Relaxed surfaces of CsSnTe2 (C2/m)

Miller indices refer to the conventional cell with roughly a = 9.3 Å, b = 11.3 Å, c = 13.5 Å, beta = 104.9°. A slab's termination, or an adsorbate's site, needn't be the most stable one. Unless it was free, the lattice is the bulk crystal's, which may come from another functional.

A (110) slab (8 Cs, 8 Sn and 16 Te atoms), relaxed in r2SCAN+rVV10:
32
Lattice="7.3183 0 0 5.1138 13.2975 0 0 0 29.2006" pbc="T T F"
Cs 10.575 9.011 8.094
Te 6.841 9.782 8.93
Te 5.744 1.113 9.088
Cs 2.074 0.259 9.323
Te 5.197 5.659 9.567
Sn 7.964 6.694 9.947
Te 1.752 3.937 10.382
Sn 6.384 3.256 10.576
Sn 6.074 9.709 11.562
Te 10.706 9.118 11.772
Sn 4.433 6.149 12.425
Cs 10.544 12.847 12.557
Te 7.187 7.328 12.716
Te 6.899 11.881 12.986
Te 5.647 3.323 13.224
Cs 1.959 2.457 13.926
Cs 9.072 9.396 15.274
Te 5.385 8.529 15.976
Te 9.247 13.269 16.215
Te 3.845 4.524 16.485
Cs 5.602 12.303 16.644
Sn 6.599 5.703 16.775
Te 7.644 2.734 17.429
Sn 4.958 2.143 17.638
Sn 4.648 8.596 18.624
Te 9.28 7.915 18.819
Sn 3.068 5.158 19.253
Te 5.835 6.193 19.634
Cs 8.958 11.593 19.877
Te 5.288 10.74 20.113
Te 4.19 2.07 20.271
Cs 7.775 2.841 21.106

A (001) slab (4 Cs, 4 Sn and 8 Te atoms), relaxed in r2SCAN+rVV10 with the first 4 atoms held:
16
Lattice="7.3183 0 0 -1.4002 7.1831 0 0 0 29.4056" pbc="T T F"
Te 1.786 2.168 13.735
Cs 5.428 1.557 14.703
Cs 0.49 5.626 14.703
Te 4.132 5.015 15.67
Sn 3.9 0.183 8.904
Te 2.221 2.539 9.127
Te 0.712 5.849 10.717
Te 5.634 1.236 11.1
Sn 1.086 1.192 11.247
Cs 4.254 4.652 11.649
Cs 1.664 2.531 17.757
Sn 4.832 5.991 18.158
Te 0.284 5.948 18.305
Te 5.206 1.334 18.688
Te 3.698 4.644 20.279
Sn 2.019 7.001 20.501

A (130) slab (16 Cs, 16 Sn and 32 Te atoms), relaxed in r2SCAN+rVV10 with the first 26 atoms held:
64
Lattice="13.479 0 0 -9.8884 14.6255 0 0 0 31.7424" pbc="T T F"
Cs 0 0.946 12.92
Te -6.183 14.556 13.132
Te 2.854 8.603 13.182
Te 7.338 8.067 13.407
Sn 4.819 6.848 13.917
Sn -2.425 5.811 14.352
Te 8.535 4.591 14.862
Te -0.46 4.055 15.087
Te -1.311 12.728 15.137
Cs 2.394 11.713 15.349
Sn -4.346 11.785 15.522
Cs 3.349 2.919 15.562
Te -2.508 8.139 15.819
Te 6.099 10.849 15.923
Cs 10.13 1.443 16.18
Sn 7.936 7.203 16.22
Cs 1.197 7.275 16.393
Te 4.902 6.26 16.606
Te 0.46 0.307 16.656
Te -4.944 14.397 16.88
Sn -7.463 13.177 17.391
Sn -1.228 12.14 17.825
Te -3.748 10.921 18.336
Te 9.774 4.432 18.61
Te 0.736 10.384 18.56
Cs 0 3.417 18.822
Te 9.723 0.024 8.238
Cs 3.478 13.5 8.192
Sn -3.276 13.909 8.76
Te -6.286 12.936 8.965
Cs 10.912 3.456 9.241
Te 1.314 2.14 9.636
Te 5.897 1.911 9.955
Sn 3.414 0.602 10.448
Sn -0.017 14.127 10.92
Te 1.927 12.322 11.547
Te -2.574 12.996 11.493
Cs 1.326 5.389 11.696
Te -2.408 6.411 11.677
Sn 7.903 5.4 12.108
Cs 5.677 11.197 12.068
Te 9.759 1.845 12.372
Te 4.955 4.558 12.384
Sn 6.633 1.024 12.727
Cs -0.903 9.787 12.668
Sn 6.846 3.338 19.015
Cs 4.494 9.201 19.075
Te 3.72 2.518 19.37
Te -1.364 14.43 19.358
Sn -4.312 13.588 19.634
Cs -2.087 7.791 19.674
Cs 2.265 13.599 20.047
Te -7.48 12.577 20.065
Te 6.165 5.992 20.249
Te 1.663 6.666 20.195
Sn 3.607 4.861 20.823
Sn 10.065 3.761 21.295
Te 7.582 2.452 21.788
Te -1.314 2.222 22.107
Cs 2.567 0.906 22.502
Te -3.603 6.052 22.777
Sn 6.867 5.079 22.983
Te 3.756 4.339 23.505
Cs 0.113 5.488 23.551

A (11-2) slab (12 Cs, 12 Sn and 24 Te atoms), relaxed in r2SCAN+rVV10 with the first 18 atoms held:
48
Lattice="7.3183 0 0 2.3134 17.5024 0 0 0 32.9128" pbc="T T F"
Te 8.274 16.697 13.536
Te 0.762 2.495 14.031
Cs 2.598 5.784 14.073
Sn 5.275 1.805 14.854
Cs 2.628 10.636 14.942
Te 6.236 5.763 15.266
Te 4.876 16.313 15.515
Te 6.304 10.324 16.043
Sn 2.18 16.131 16.041
Sn 5.456 7.859 16.872
Te 8.65 13.666 16.87
Te 2.759 7.677 17.398
Te 6.404 0.724 17.647
Cs 5.008 13.353 17.97
Sn 7.365 4.682 18.059
Cs 2.724 0.703 18.839
Te 4.56 3.992 18.882
Te 6.68 7.293 19.377
Te 2.777 12.398 8.291
Cs 4.073 5.888 9.459
Cs 6.362 17.352 9.792
Te 0.361 0.971 9.927
Sn 8.312 13.837 9.975
Te 6.717 11.392 10.323
Te 7.772 5.512 10.579
Sn 3.957 11.544 10.628
Sn 6.937 3.115 11.48
Te 3.176 9.061 11.492
Te 4.235 2.927 12.009
Te 2.864 13.585 12.253
Cs 6.791 8.485 12.634
Sn 3.697 17.411 12.687
Cs 6.458 13.358 13.652
Cs 8.495 10.632 19.261
Sn 3.939 6.578 20.226
Cs 8.162 15.504 20.279
Te 4.772 10.404 20.66
Te 1.088 3.559 20.904
Sn 5.704 3.372 21.433
Te 4.459 14.928 21.421
Te 4.868 0.975 22.333
Sn 3.679 12.445 22.285
Te 8.237 12.597 22.59
Sn 6.642 10.152 22.938
Te 4.961 5.516 22.986
Cs 1.274 6.637 23.121
Cs 1.249 0.599 23.453
Te 4.859 11.591 24.622

A (010) slab (12 Cs, 12 Sn and 24 Te atoms), relaxed in r2SCAN+rVV10:
48
Lattice="9.307 0 0 5.8402 13.0256 0 0 0 32.5741" pbc="T T F"
Cs 0 0 7.96
Te 9.27 3.808 8.394
Te 5.878 9.218 8.394
Sn 7.574 6.513 8.573
Te 6.51 0.917 10.534
Te 8.637 12.108 10.534
Cs 3.04 2.992 10.586
Cs 12.107 10.034 10.586
Sn 7.848 3.286 10.669
Sn 7.299 9.74 10.669
Te 5.919 5.395 10.764
Te 9.229 7.63 10.764
Te 9.365 3.843 12.902
Te 5.782 9.182 12.902
Sn 7.574 6.513 13.004
Cs 0 0 13.068
Cs 4.653 0 13.784
Te 4.676 3.836 14.029
Sn 2.92 6.513 14.031
Te 10.472 9.19 14.029
Te 1.855 0.946 16.287
Cs 7.673 3.022 16.287
Sn 3.176 3.338 16.287
Te 10.56 5.439 16.287
Te 4.587 7.587 16.287
Sn 11.971 9.688 16.287
Cs 7.474 10.004 16.287
Te 13.292 12.08 16.287
Te 4.676 3.836 18.545
Sn 2.92 6.513 18.543
Te 10.472 9.19 18.545
Cs 4.653 0 18.79
Cs 0 0 19.506
Sn 7.574 6.513 19.57
Te 9.365 3.843 19.672
Te 5.782 9.182 19.672
Te 5.919 5.395 21.81
Te 9.229 7.63 21.81
Sn 7.848 3.286 21.906
Sn 7.299 9.74 21.906
Te 6.51 0.917 22.04
Cs 3.04 2.992 21.989
Cs 12.107 10.034 21.989
Te 8.637 12.108 22.04
Sn 7.574 6.513 24.001
Te 9.27 3.808 24.18
Te 5.878 9.218 24.18
Cs 0 0 24.615

A (021) slab (12 Cs, 12 Sn and 24 Te atoms), relaxed in r2SCAN+rVV10:
48
Lattice="9.307 0 0 1.1867 14.1974 0 0 0 33.0018" pbc="T T F"
Te 4.17 6.443 8.006
Te 1.351 3.009 8.952
Sn 3.114 8.86 9.385
Cs 7.461 5.321 9.725
Sn 2.785 5.063 9.921
Te 1.353 11.635 10.447
Cs 4.233 1.033 10.582
Te 1.176 7.219 10.932
Cs 0.099 0.951 11.816
Te 4.486 4.571 12.036
Te 4.68 8.93 11.958
Sn 2.78 10.977 12.656
Cs 7.615 11.168 12.745
Te 9.153 4.484 13.225
Sn 2.855 7.017 13.373
Te 4.173 13.154 13.601
Te 6.294 0.89 14.053
Sn 7.708 6.996 14.529
Te 1.294 9.575 14.527
Cs 2.903 2.846 15.042
Sn 7.632 3.075 15.05
Te 5.996 9.428 15.735
Te 5.834 5.103 15.952
Cs 10.38 13.109 16.024
Cs 5.954 13.039 16.978
Te 9.313 6.848 17.05
Te 9.151 2.522 17.267
Sn 7.515 8.876 17.952
Cs 2.938 9.104 17.96
Te 4.546 2.375 18.475
Sn 7.439 4.955 18.473
Te 8.853 11.061 18.949
Te 2.854 12.994 19.401
Sn 2.985 4.934 19.629
Te 5.994 7.467 19.776
Cs 7.533 0.782 20.257
Sn 3.06 0.973 20.346
Te 1.16 3.021 21.044
Te 1.354 7.379 20.965
Cs 5.741 11 21.186
Te 4.664 4.731 22.07
Cs 1.607 10.917 22.42
Te 4.487 0.315 22.555
Sn 3.055 6.888 23.081
Cs 7.686 6.629 23.277
Sn 2.726 3.091 23.617
Te 4.489 8.941 24.05
Te 1.67 5.508 24.996

A (021) slab (16 Cs, 16 Sn and 32 Te atoms), relaxed in r2SCAN+rVV10:
64
Lattice="9.307 0 0 1.1867 14.1974 0 0 0 38.1838" pbc="T T F"
Te 4.209 6.459 8.023
Te 1.432 3.018 8.952
Sn 3.048 8.859 9.353
Cs 7.5 5.302 9.71
Sn 2.839 5.077 9.947
Te 1.264 11.612 10.41
Cs 4.315 1.083 10.595
Te 1.183 7.19 10.96
Cs 9.381 0.933 11.733
Te 4.649 8.985 11.891
Te 4.542 4.609 12.069
Sn 2.729 11.002 12.607
Cs 7.581 11.181 12.766
Te 9.19 4.43 13.234
Sn 2.898 7.073 13.391
Te 4.135 13.182 13.523
Te 6.348 0.85 14.07
Sn 7.67 6.917 14.477
Te 1.281 9.603 14.508
Cs 2.936 2.791 15.031
Sn 7.683 3.029 15.073
Te 5.858 9.315 15.628
Te 5.848 5.025 15.951
Cs 1.126 13.127 16.038
Cs 5.914 12.948 16.883
Te 9.262 6.848 17.009
Te 9.207 2.532 17.307
Sn 7.385 8.822 17.854
Cs 2.866 9.097 17.964
Te 4.611 2.259 18.471
Sn 7.455 4.931 18.476
Te 8.72 11.02 18.794
Te 2.961 12.881 19.39
Sn 3.038 4.772 19.707
Te 5.883 7.445 19.713
Cs 7.628 0.606 20.22
Sn 3.109 0.881 20.33
Te 1.287 7.172 20.877
Te 1.231 2.855 21.175
Cs 5.766 10.953 21.3
Cs 1.247 10.773 22.146
Te 4.645 4.679 22.232
Te 4.636 0.389 22.556
Sn 2.81 6.674 23.111
Cs 7.557 6.913 23.152
Te 9.212 0.101 23.676
Sn 2.823 2.786 23.707
Te 4.146 8.854 24.114
Te 7.546 10.718 24.661
Sn 7.596 2.63 24.793
Te 1.304 5.273 24.95
Cs 4.1 12.72 25.418
Sn 8.952 12.899 25.577
Te 5.951 5.095 26.115
Te 5.845 0.719 26.293
Cs 1.113 8.77 26.451
Te 9.31 2.513 27.224
Cs 6.179 8.62 27.589
Te 1.109 12.289 27.774
Sn 7.654 4.627 28.237
Cs 2.994 4.402 28.473
Sn 7.445 0.844 28.831
Te 9.061 6.686 29.232
Te 6.285 3.245 30.161

A (131) slab (16 Cs, 16 Sn and 32 Te atoms), relaxed in r2SCAN+rVV10 with the first 24 atoms held:
64
Lattice="14.2469 0 0 -3.402 14.6705 0 0 0 30.7935" pbc="T T F"
Sn 2.945 2.087 12.76
Te 10.194 11.847 12.775
Cs 12.591 5.276 13.266
Cs 8.598 8.166 13.288
Cs -0.38 12.498 14.229
Cs 13.276 0.718 14.251
Te 6.92 1.668 14.712
Te -1.976 8.817 14.742
Sn 8.675 3.907 14.758
Te 1.782 6.119 14.774
Sn 4.08 8.328 15.067
Te 2.623 1.446 15.418
Te 6.371 10.542 15.376
Sn 4.914 3.66 15.726
Te 7.211 5.868 16.019
Sn 0.318 8.08 16.036
Te 10.97 3.17 16.051
Te 2.073 10.319 16.081
Cs 9.964 11.27 16.542
Cs 5.971 14.16 16.564
Cs 0.395 3.821 17.505
Cs 10.649 6.711 17.527
Te 13.046 0.141 18.018
Sn 6.048 9.901 18.034
Te 3.504 8.987 8.121
Te -0.371 11.301 8.119
Sn 5.649 10.994 8.656
Te 8.319 13.166 8.875
Sn 1.896 10.788 9.413
Cs 9.708 1.583 9.507
Te 3.682 13.047 9.558
Cs -2.336 14.153 9.63
Cs 2.492 6.526 10.864
Cs -1.888 9.415 10.865
Te 4.421 0.167 11.44
Te 0.705 2.873 11.429
Te 6.078 10.366 11.541
Sn 7.892 12.587 11.481
Sn 6.631 2.181 11.855
Te 9.094 4.554 12.118
Te 1.727 10.058 12.092
Sn 3.999 12.326 12.434
Te 4.754 4.296 12.805
Te 6.374 14.495 12.784
Te 4.24 7.691 17.988
Te -0.783 12.163 18.01
Sn 1.592 14.331 18.359
Te 7.266 1.929 18.702
Te -0.101 7.433 18.676
Sn 2.362 9.807 18.939
Te 2.915 1.621 19.253
Sn -2.3 14.071 19.313
Te 8.289 9.114 19.364
Te 4.572 11.82 19.354
Cs 10.881 2.573 19.929
Cs 6.501 5.462 19.93
Cs 7.928 12.505 21.164
Te 1.91 13.611 21.236
Cs -0.715 10.404 21.286
Sn 7.098 1.2 21.38
Te -2.727 13.492 21.918
Sn 3.345 0.993 22.138
Te 9.364 0.686 22.675
Te 5.489 3.001 22.673

A (31-1) slab (16 Cs, 16 Sn and 32 Te atoms), relaxed in r2SCAN+rVV10:
64
Lattice="14.2469 0 0 7.1417 16.0713 0 0 0 29.8023" pbc="T T F"
Te 18.779 12.563 8.122
Cs 7.991 13.88 8.061
Te 14.364 13.103 8.856
Cs 5.091 8.865 9.009
Te 10.29 11.284 9.409
Te 9.994 0.392 9.518
Sn 16.266 11.136 9.964
Sn 18.614 14.273 10.225
Sn 12.597 11.879 10.701
Cs 10.778 7.828 10.84
Te 7.154 6.422 11.029
Sn 14.934 15.106 11.027
Te 14.079 9.634 11.398
Te 6.692 14.882 11.487
Te 16.926 6.923 11.672
Cs 2.955 0.39 12.027
Cs 9.204 3.253 11.985
Te 16.796 13.082 12.114
Te 12.797 4.968 12.295
Te 5.432 10.355 12.386
Sn 4.663 4.956 12.72
Cs 8.816 12.06 12.776
Te 12.382 13.557 12.865
Sn 6.888 8.149 13.14
Sn 15.138 5.619 13.467
Cs 13.277 1.638 13.971
Sn 17.347 8.868 13.995
Te 9.754 0.214 14.21
Te 2.428 3.452 14.26
Te 9.207 8.642 14.467
Te 5.446 0.752 14.863
Te 5.097 6.826 14.939
Cs 12.683 10.344 14.883
Cs 19.249 13.305 14.919
Te 8.478 15.007 15.335
Te 8.115 4.126 15.542
Te 15.037 7.364 15.592
Cs 11.514 5.94 15.831
Sn 14.585 14.782 15.808
Sn 9.653 1.959 16.335
Sn 10.797 15.5 16.662
Te 5.303 10.093 16.938
Cs 8.869 11.589 17.027
Sn 5.881 2.622 17.082
Te 12.254 13.294 17.417
Te 11.994 2.61 17.507
Te 15.136 10.568 17.688
Cs 15.586 4.325 17.817
Cs 7.589 7.188 17.775
Te 7.865 0.655 18.13
Te 10.993 8.767 18.315
Te 17.853 14.015 18.405
Te 3.39 1.156 18.774
Sn 16.999 8.543 18.775
Cs 21.154 15.822 18.962
Sn 19.336 11.77 19.101
Sn 13.319 9.377 19.577
Sn 15.666 12.513 19.838
Te 14.797 7.186 20.284
Te 7.396 12.365 20.393
Cs 12.594 14.785 20.793
Te 17.568 10.546 20.946
Cs 9.695 9.769 21.742
Te 13.153 11.087 21.681

A (132) slab (20 Cs, 20 Sn and 40 Te atoms), relaxed in r2SCAN+rVV10 with the first 40 atoms held:
80
Lattice="15.0598 0 0 9.6506 15.4353 0 0 0 32.8844" pbc="T T F"
Te 5.616 3.989 12.912
Te 6.371 8.279 13.121
Sn 14.301 6.97 13.2
Sn 13.693 3.129 13.357
Sn 19.645 10.434 13.636
Sn 19.037 6.593 13.793
Te 11.908 5.284 13.872
Cs 23.792 14.217 13.939
Te 12.662 9.574 14.081
Cs 2.799 1.95 14.605
Te 15.674 14.944 14.599
Te 17.404 9.206 14.66
Te 9.502 2.484 15.279
Cs 9.047 9.74 15.334
Te 20.882 12.181 15.339
Te 14.244 2.116 15.857
Cs 12.764 12.908 15.999
Sn 7.869 5.097 16.146
Te 14.998 6.406 16.067
Sn 7.26 1.256 16.303
Sn 13.213 8.561 16.581
Sn 12.605 4.72 16.738
Te 5.475 3.411 16.817
Cs 17.36 12.344 16.885
Te 6.23 7.701 17.027
Te 9.242 13.071 17.545
Cs 11.426 0.077 17.551
Te 10.972 7.333 17.606
Te 3.069 0.611 18.224
Cs 17.675 7.867 18.279
Te 14.45 10.308 18.285
Te 7.812 0.243 18.803
Cs 21.392 11.035 18.945
Te 8.566 4.533 19.013
Sn 16.496 3.224 19.092
Sn 10.479 14.818 19.249
Sn 6.781 6.688 19.527
Sn 6.173 2.847 19.684
Te 14.103 1.538 19.763
Te 14.857 5.828 19.973
Te 10.335 13.436 8.21
Te 4.078 3.029 8.611
Cs 22.028 11.892 8.685
Te 7.129 6.244 9.324
Cs 15.858 1.478 9.76
Te 12.515 9.893 10.059
Sn 4.978 4.83 10.346
Sn 5.641 8.557 10.296
Sn 11.078 12.282 10.494
Cs 5.535 0.592 10.93
Te 18.264 6.999 10.921
Te 19.087 11.624 11.229
Te 12.463 1.447 11.617
Cs 9.248 4.094 11.626
Sn 10.707 8.629 11.837
Te 8.94 10.925 11.787
Cs 15.418 11.305 12.121
Te 15.874 4.441 12.314
Te 12.329 13.951 12.297
Cs 19.306 14.833 13.119
Cs 10.818 10.419 19.765
Te 4.6 5.375 20.57
Te 17.796 11.301 20.588
Cs 14.706 13.947 20.763
Sn 9.766 1.188 21.048
Te 21.184 14.328 21.098
Cs 11.225 5.723 21.258
Te 8.011 8.37 21.268
Te 11.037 13.628 21.656
Te 2.21 2.818 21.964
Cs 14.939 9.224 21.954
Sn 19.046 12.971 22.39
Sn 15.496 4.987 22.538
Sn 14.833 1.26 22.589
Te 17.609 15.359 22.825
Cs 19.676 8.338 23.124
Te 13.344 3.573 23.56
Cs 23.156 13.36 24.199
Te 16.396 6.788 24.273
Te 19.789 11.816 24.675

A (311) slab (20 Cs, 20 Sn and 40 Te atoms), relaxed in r2SCAN+rVV10 with the first 40 atoms held:
80
Lattice="16.3556 0 0 -8.1937 15.5613 0 0 0 33.0972" pbc="T T F"
Te 10.327 2.145 13.458
Cs 0.846 2.223 13.476
Te 6.066 9.959 13.571
Sn -2.927 10.855 13.699
Cs 5.175 3.925 14.146
Te -5.927 11.91 14.064
Cs -1.274 6.33 14.33
Te 1.634 13.905 14.412
Sn -1.365 14.961 14.777
Te 14.191 0.296 14.905
Cs 3.055 8.031 15
Te 9.93 8.109 15.018
Te 3.823 0.439 15.137
Sn 0.496 11.599 15.395
Sn 7.306 8.91 15.772
Te 12.173 4.509 16.029
Te -2.128 12.4 16.148
Cs 4.747 12.477 16.166
Te 1.805 4.652 16.261
Sn 9.167 5.548 16.39
Te 6.168 6.603 16.754
Cs -7.279 14.179 16.836
Cs 10.821 1.023 17.02
Te -2.627 8.598 17.102
Sn 10.729 9.654 17.467
Te 1.736 10.55 17.596
Cs -1.206 2.724 17.69
Te 5.669 2.802 17.708
Te 7.724 10.693 17.827
Sn 12.591 6.292 18.085
Sn 3.045 3.603 18.462
Te -0.281 14.763 18.72
Te 9.967 7.093 18.839
Cs 0.486 7.17 18.857
Te 5.706 14.906 18.951
Sn 4.907 0.241 19.08
Te 1.907 1.296 19.445
Cs 4.815 8.872 19.527
Cs -1.634 11.277 19.711
Te 9.468 3.292 19.793
Te 5.92 4.782 8.637
Cs 4.443 1.324 8.844
Cs 15.483 1.448 9.121
Te 10.165 3.469 9.673
Te 3.704 4.864 10.261
Cs 5.936 8.01 10.5
Te 4.479 15.118 10.642
Sn 7.624 4.017 10.756
Te -6.264 15.205 10.919
Sn 9.557 0.866 10.968
Cs 1.521 12.5 11.061
Te 6.699 1.571 11.672
Te 14.126 3.642 11.713
Te -2.243 13.452 12.254
Sn 11.03 4.807 12.381
Cs 7.295 13.196 12.397
Te 8.19 5.944 12.642
Sn 12.994 1.346 12.718
Sn -4.86 14.23 13.088
Te 0.172 9.819 13.315
Sn 6.615 4.302 20.059
Te -2.388 5.303 20.172
Cs 2.659 13.078 20.341
Te 9.381 13.099 20.378
Te 3.355 5.394 20.504
Sn 8.396 0.947 20.819
Te -4.701 9.618 20.811
Sn 6.81 13.912 21.259
Te 5.788 1.817 21.515
Cs 12.531 2.182 21.672
Sn 8.997 10.459 21.659
Te -3.076 13.71 22.053
Te 5.576 11.65 22.187
Sn -5.796 14.299 22.793
Cs 1.986 2.669 22.866
Te 1.498 15.49 22.948
Sn -3.764 11.098 23.12
Te 15.334 0.203 23.239
Te 9.938 11.779 24.169
Cs 4.372 13.911 24.87

A (311) slab (28 Cs, 28 Sn and 56 Te atoms), relaxed in r2SCAN+rVV10 with the first 41 atoms held:
112
Lattice="16.3556 0 0 -8.1937 15.5613 0 0 0 38.4778" pbc="T T F"
Te 12.173 4.509 16.029
Te -2.128 12.4 16.148
Cs 4.747 12.477 16.166
Te 1.805 4.652 16.261
Sn 9.167 5.548 16.39
Te 6.168 6.603 16.754
Cs -7.279 14.179 16.836
Cs 10.821 1.023 17.02
Te -2.627 8.598 17.102
Sn 10.729 9.654 17.467
Te 1.736 10.55 17.596
Cs -1.206 2.724 17.69
Te 5.669 2.802 17.708
Te 7.724 10.693 17.827
Sn 12.591 6.292 18.085
Sn 3.045 3.603 18.462
Te -0.281 14.763 18.72
Te 9.967 7.093 18.839
Cs 0.486 7.17 18.857
Te 5.706 14.906 18.951
Sn 4.907 0.241 19.08
Te 1.907 1.296 19.445
Cs 4.815 8.872 19.527
Cs -1.634 11.277 19.711
Te 9.468 3.292 19.793
Sn 6.468 4.347 20.157
Te -2.525 5.243 20.286
Cs 2.695 12.979 20.381
Te -6.786 13.057 20.399
Te 3.463 5.386 20.518
Sn 8.33 0.985 20.775
Sn 6.946 13.857 21.152
Te -4.542 9.456 21.41
Te 5.706 1.786 21.529
Cs 12.581 1.863 21.547
Te 1.445 9.599 21.641
Sn 8.808 10.495 21.77
Te 5.808 11.551 22.135
Cs 0.554 3.565 22.217
Cs 10.461 5.97 22.401
Te -2.986 13.546 22.483
Te 5.927 4.303 8.738
Cs -0.56 1.611 9.033
Cs 4.873 0.629 9.126
Te 10.211 3.055 9.635
Te 3.68 4.265 10.313
Te 4.764 15.161 10.5
Cs 5.69 7.552 10.641
Sn 7.758 3.74 10.809
Te -6.302 15.122 10.92
Sn 9.709 0.473 11.239
Cs 2.834 11.948 11.631
Te 14.318 3.69 11.673
Te 6.926 1.41 12.003
Sn 11.169 4.57 12.083
Te -2.262 13.427 12.285
Cs 7.379 13.02 12.359
Sn 13.333 1.302 12.624
Te 8.307 5.764 12.565
Sn -4.866 14.218 13.079
Cs 1.133 2.42 13.344
Te 0.209 9.847 13.281
Te 10.705 2.032 13.476
Te 5.775 9.859 13.571
Cs -2.377 6.963 13.786
Sn -3.011 10.934 13.784
Te -5.876 11.835 14.046
Cs 5.177 3.992 14.203
Te 1.624 13.95 14.422
Te 14.507 0.245 14.809
Sn -1.435 14.992 14.83
Te 9.866 8.132 14.938
Te 3.816 0.452 15.106
Cs 2.94 7.963 15.133
Sn 0.51 11.585 15.391
Sn 7.253 8.929 15.759
Te 1.429 15.456 22.901
Te 5.314 7.631 22.999
Sn -5.98 14.539 23.134
Te 15.538 0.092 23.204
Cs -1.551 7.694 23.172
Sn -4.088 11.22 23.507
Sn 2.756 8.528 23.811
Te 7.562 4.123 24.031
Te 9.592 11.884 24.262
Cs 0.198 12.133 24.273
Te 13.427 4.379 24.358
Sn 4.566 5.038 24.725
Te 1.588 6.221 24.774
Cs 6.324 0.619 25.055
Te 9.116 8.19 25.176
Sn 6.281 9.159 25.297
Te -2.729 10.303 25.64
Cs 5.789 13.156 25.602
Cs 10.515 2.312 25.669
Te 0.878 2.518 25.742
Te 3.078 10.318 25.862
Sn 8.075 5.82 26.164
Te -5.023 14.529 26.253
Sn -1.725 3.328 26.591
Te 5.512 6.807 26.941
Cs 12.158 7.142 27.095
Sn -7.664 15.491 27.096
Te 4.797 3.129 27.418
Te 13.483 1.026 27.534
Sn 2.042 3.771 28.133
Cs 1.592 7.685 28.164
Te 9.365 4.759 28.278
Sn 4.107 0.532 28.504
Te -1.34 5.145 28.598
Te 1.464 1.264 29.563
Cs 12.244 3.268 30.21

A (011) slab (12 Cs, 12 Sn and 24 Te atoms), relaxed in r2SCAN+rVV10 with the first 18 atoms held:
48
Lattice="9.307 0 0 5.8402 17.2416 0 0 0 29.0857" pbc="T T F"
Te 4.685 5.128 12.362
Te 10.462 12.114 12.457
Te 6.498 0.731 13.043
Te 4.587 9.424 13.106
Te 9.338 4.379 13.225
Sn 2.92 7.139 14.118
Cs 5.84 15.637 14.259
Cs 3.019 2.289 14.395
Sn 11.969 11.006 14.478
Sn 7.832 2.535 14.608
Cs 7.475 11.252 14.691
Cs 10.494 15.145 14.826
Sn 7.574 6.402 14.968
Te 10.462 9.162 15.861
Te 5.907 4.117 15.98
Te 13.302 12.81 16.043
Te 9.338 1.427 16.629
Te 5.809 8.413 16.724
Te 5.761 15.975 8.23
Te 8.938 12.757 8.726
Te 1.752 4.385 8.781
Te 4.499 7.98 8.879
Cs 4.592 2.095 9.853
Cs 12.11 14.456 10.003
Sn 7.323 14.681 9.968
Cs 7.683 6.247 10.126
Sn 3.08 6.12 10.332
Cs 9.451 1.546 10.647
Sn 12.451 9.945 10.578
Sn 8.149 10.958 10.774
Te 5.973 12.755 11.565
Te 8.811 16.342 11.627
Te 10.594 7.854 11.727
Te 9.207 5.687 17.359
Te 4.521 0.786 17.521
Te 7.522 14.44 17.459
Sn 2.345 2.583 18.311
Cs 10.35 11.995 18.438
Sn 7.349 3.596 18.507
Sn 7.413 7.421 18.754
Cs 2.811 7.294 18.96
Sn 9.011 16.102 19.118
Cs 13.531 16.326 19.083
Cs 5.902 11.446 19.233
Te 5.995 5.561 20.207
Te 8.742 9.156 20.304
Te 1.555 0.784 20.36
Te 10.573 14.807 20.855

A (20-1) slab (12 Cs, 12 Sn and 24 Te atoms), relaxed in r2SCAN+rVV10 with the first 24 atoms held:
48
Lattice="11.2964 0 0 -5.6482 13.0795 0 0 0 32.4144" pbc="T T F"
Te 5.648 1.131 12.824
Cs 0 10.21 12.977
Sn 3.387 6.751 13.392
Sn 7.91 6.751 13.392
Cs 0 3.292 13.807
Sn 5.648 3.63 13.936
Te 5.648 12.371 13.96
Te 5.648 7.96 14.956
Te 3.396 4.252 15.392
Te 7.901 4.252 15.392
Cs 3.199 0.422 15.709
Cs 8.097 0.422 15.709
Te -2.253 9.672 16.027
Te 2.253 9.672 16.027
Te 0 5.964 16.463
Te 0 1.553 17.459
Sn 0 10.294 17.483
Cs 5.648 10.632 17.612
Sn -2.261 7.173 18.026
Sn 2.261 7.173 18.026
Cs 5.648 3.714 18.441
Sn 0 4.052 18.57
Te 0 12.793 18.594
Te 0 8.383 19.59
Te 0 1.534 8.179
Cs 5.648 7.509 8.858
Sn 0 3.652 9.778
Cs 2.469 0.324 10.834
Cs 8.827 0.324 10.834
Te 2.358 4.404 10.789
Te 8.938 4.404 10.789
Te -3.426 9.341 11.344
Te 3.426 9.341 11.344
Te 5.648 5.509 11.87
Sn 5.648 9.889 12.866
Te 2.256 4.682 20.016
Te 9.04 4.682 20.016
Te 5.648 6.842 20.228
Cs 2.58 0.956 20.55
Cs 8.717 0.956 20.55
Te -3.285 10.335 20.743
Te 3.285 10.335 20.743
Sn 3.633 7.752 22.021
Sn 7.663 7.752 22.021
Sn 5.648 11.01 22.099
Cs 0 6.032 22.71
Te 0 0.359 23.198
Te 5.648 8.867 23.933
